Relaxed structures: Cmcm YGe3(001) on Fm-3m Cu(110)

2 cells of YGe3(001) on 10 of Cu(110), with [100] along [3-32]; the film is strained by +5.0% and +2.0% in the plane and −1.9% along its normal. The learned potential PET-MAD placed the film on the substrate, for up to three pairs of terminations. DFT then relaxed up to 6 Å on each side of the interface, with the rest of the substrate held and the rest of the film rigid, and the same atoms of each slab alone.

The interface (100 Cu, 36 Ge and 12 Y atoms), relaxed in r2SCAN+rVV10:
148
Lattice="-7.5718 3.5694 0 -2.5239 -10.7081 0 0 0 35.84" pbc="T T F"
Cu -3.782 -8.925 6.65
Cu -8.83 -5.356 6.65
Cu -6.306 -5.356 6.65
Cu -3.782 -5.356 6.65
Cu -8.83 -1.787 6.65
Cu -6.306 -1.787 6.65
Cu -3.782 -1.787 6.65
Cu -1.258 -1.787 6.65
Cu -6.306 1.783 6.65
Cu -3.782 1.783 6.65
Cu -7.568 -7.141 7.786
Cu -5.044 -7.141 7.786
Cu -2.52 -7.141 7.786
Cu -7.568 -3.571 7.786
Cu -5.044 -3.571 7.786
Cu -2.52 -3.571 7.786
Cu -7.568 -0.002 7.786
Cu -5.044 -0.002 7.786
Cu -2.52 -0.002 7.786
Cu -7.568 3.568 7.786
Cu -6.305 -8.923 9.083
Cu -3.781 -8.923 9.083
Cu -8.829 -5.354 9.083
Cu -6.305 -5.354 9.083
Cu -3.781 -5.354 9.083
Cu -8.829 -1.784 9.083
Cu -6.305 -1.785 9.083
Cu -3.781 -1.784 9.083
Cu -1.257 -1.784 9.083
Cu -6.305 1.785 9.083
Cu -7.57 -7.139 10.318
Cu -5.046 -7.139 10.318
Cu -2.523 -7.139 10.318
Cu -7.57 -3.57 10.318
Cu -5.046 -3.57 10.318
Cu -2.523 -3.57 10.318
Cu -7.57 0 10.318
Cu -5.046 0 10.318
Cu -2.523 0 10.318
Cu -7.57 3.569 10.318
Cu -3.786 -8.924 11.556
Cu -8.834 -5.354 11.556
Cu -6.31 -5.354 11.556
Cu -3.786 -5.354 11.556
Cu -1.262 -5.354 11.556
Cu -6.31 -1.785 11.556
Cu -3.786 -1.785 11.556
Cu -1.262 -1.785 11.556
Cu -6.31 1.785 11.556
Cu -3.786 1.785 11.556
Cu -10.094 -7.138 12.815
Cu -7.57 -7.125 12.827
Cu -5.04 -7.124 12.806
Cu -2.526 -7.141 12.81
Cu -7.58 -3.584 12.816
Cu -5.05 -3.579 12.818
Cu -2.527 -3.562 12.821
Cu -7.575 0.01 12.807
Cu -5.052 -0.001 12.798
Cu -2.526 -0.007 12.81
Cu -6.303 -8.912 14.035
Cu -6.328 -1.79 14.036
Cu -3.78 -8.933 14.056
Cu -8.834 -5.365 14.097
Cu -6.31 -5.361 14.106
Cu -3.777 -5.34 14.087
Cu -1.271 -5.347 14.067
Cu -3.802 -1.786 14.076
Cu -1.27 -1.778 14.086
Cu -6.307 1.797 14.068
Cu -5.036 -7.139 15.283
Cu -2.523 -7.148 15.317
Cu -7.571 -3.585 15.318
Cu -5.077 -3.572 15.337
Cu -7.605 0.028 15.311
Cu -5.056 0.017 15.262
Cu -2.513 -0.011 15.319
Cu -7.553 -7.142 15.374
Cu -2.561 -3.531 15.366
Cu -7.543 3.552 15.353
Cu -3.731 -9.001 16.535
Cu -1.327 -5.308 16.532
Cu -6.288 -1.681 16.484
Cu -3.803 1.71 16.489
Cu -3.847 -5.351 16.631
Cu -3.787 -1.727 16.614
Cu -1.261 -1.743 16.628
Cu -6.339 1.782 16.598
Cu -8.781 -5.369 16.667
Cu -6.331 -5.372 16.78
Cu -5.108 -7.353 17.655
Cu -7.503 -3.294 17.723
Cu -2.581 -7.164 17.797
Cu -5.075 -3.5 17.788
Cu -5.054 0.076 17.798
Cu -7.537 -7.249 17.924
Cu -7.6 -0.119 17.892
Cu -2.531 0.035 17.934
Cu -2.618 -3.544 17.962
Cu -10.049 -7.078 18.061
Ge -1.473 -5.378 19.106
Ge -1.2 -1.912 19.137
Ge -3.857 -8.913 19.178
Ge -4.163 -1.561 19.224
Ge -6.157 1.63 19.182
Y -8.397 -4.886 19.658
Y -4.48 -5.889 19.764
Ge -5.807 -3.262 20.076
Y -3.632 1.251 21.225
Ge -7.732 -2.112 21.256
Ge -6.87 -6.405 21.439
Ge -2.589 -1.646 21.376
Ge -3.157 -8.037 21.462
Y -7.381 3.084 21.471
Ge -3.752 -3.852 21.623
Ge -6.457 0.045 21.715
Ge -3.857 -9.476 23.365
Ge -7.582 -7.748 23.37
Y -4.612 -6.199 23.424
Ge -1.77 -5.006 23.419
Y -8.356 -4.399 23.361
Ge -5.479 -3.185 23.433
Ge -0.798 -2.7 23.366
Ge -4.605 -0.84 23.351
Ge -2.581 -1.768 25.108
Ge -6.367 0.016 25.108
Ge -3.747 -3.982 25.245
Ge -7.533 -2.198 25.245
Ge -3.129 -7.953 25.288
Ge -6.915 -6.168 25.288
Y -3.574 1.244 25.278
Y -7.36 3.029 25.278
Ge -3.775 -9.403 27.183
Ge -7.561 -7.618 27.183
Ge -1.756 -5.022 27.176
Ge -5.542 -3.238 27.176
Ge -0.919 -2.643 27.304
Ge -4.705 -0.859 27.304
Y -4.612 -6.223 27.387
Y -8.398 -4.438 27.387
Ge -3.527 -3.79 28.822
Ge -7.313 -2.006 28.822
Ge -2.636 -1.545 28.968
Ge -6.422 0.239 28.968
Y -3.553 1.335 29.093
Y -7.339 3.12 29.093
Ge -3.267 -8.31 29.323
Ge -7.053 -6.525 29.323

The strained slab of Cmcm YGe3(001) alone (36 Ge and 12 Y atoms), relaxed in r2SCAN+rVV10:
48
Lattice="-7.5718 3.5694 0 -2.5239 -10.7081 0 0 0 23.04" pbc="T T F"
Ge -3.721 -9.124 6.58
Ge -7.507 -7.339 6.58
Y -4.715 -6.286 6.72
Y -8.501 -4.502 6.72
Ge -1.939 -5.14 6.849
Ge -5.725 -3.356 6.849
Ge -0.885 -2.97 6.942
Ge -4.671 -1.185 6.942
Ge -3.714 -3.91 8.504
Ge -7.5 -2.126 8.504
Ge -2.59 -1.661 8.491
Ge -6.376 0.124 8.491
Y -3.582 1.274 8.51
Y -7.367 3.059 8.51
Ge -3.148 -7.969 8.679
Ge -6.934 -6.184 8.679
Ge -3.807 -9.452 10.549
Ge -7.593 -7.668 10.549
Y -4.612 -6.128 10.585
Y -8.398 -4.343 10.585
Ge -0.797 -2.662 10.562
Ge -4.583 -0.878 10.562
Ge -1.804 -4.914 10.704
Ge -5.59 -3.129 10.704
Ge -2.593 -1.745 12.292
Ge -6.379 0.039 12.292
Ge -3.759 -3.959 12.429
Ge -7.545 -2.175 12.429
Ge -3.141 -7.93 12.472
Ge -6.927 -6.145 12.472
Y -3.586 1.267 12.462
Y -7.372 3.052 12.462
Ge -3.788 -9.38 14.367
Ge -7.574 -7.595 14.367
Ge -1.768 -4.999 14.36
Ge -5.554 -3.215 14.36
Ge -0.932 -2.62 14.488
Ge -4.718 -0.836 14.488
Y -4.625 -6.2 14.571
Y -8.411 -4.415 14.571
Ge -3.539 -3.767 16.006
Ge -7.325 -1.983 16.006
Ge -2.649 -1.522 16.152
Ge -6.435 0.262 16.152
Y -3.566 1.358 16.277
Y -7.352 3.143 16.277
Ge -3.279 -8.287 16.507
Ge -7.065 -6.502 16.507
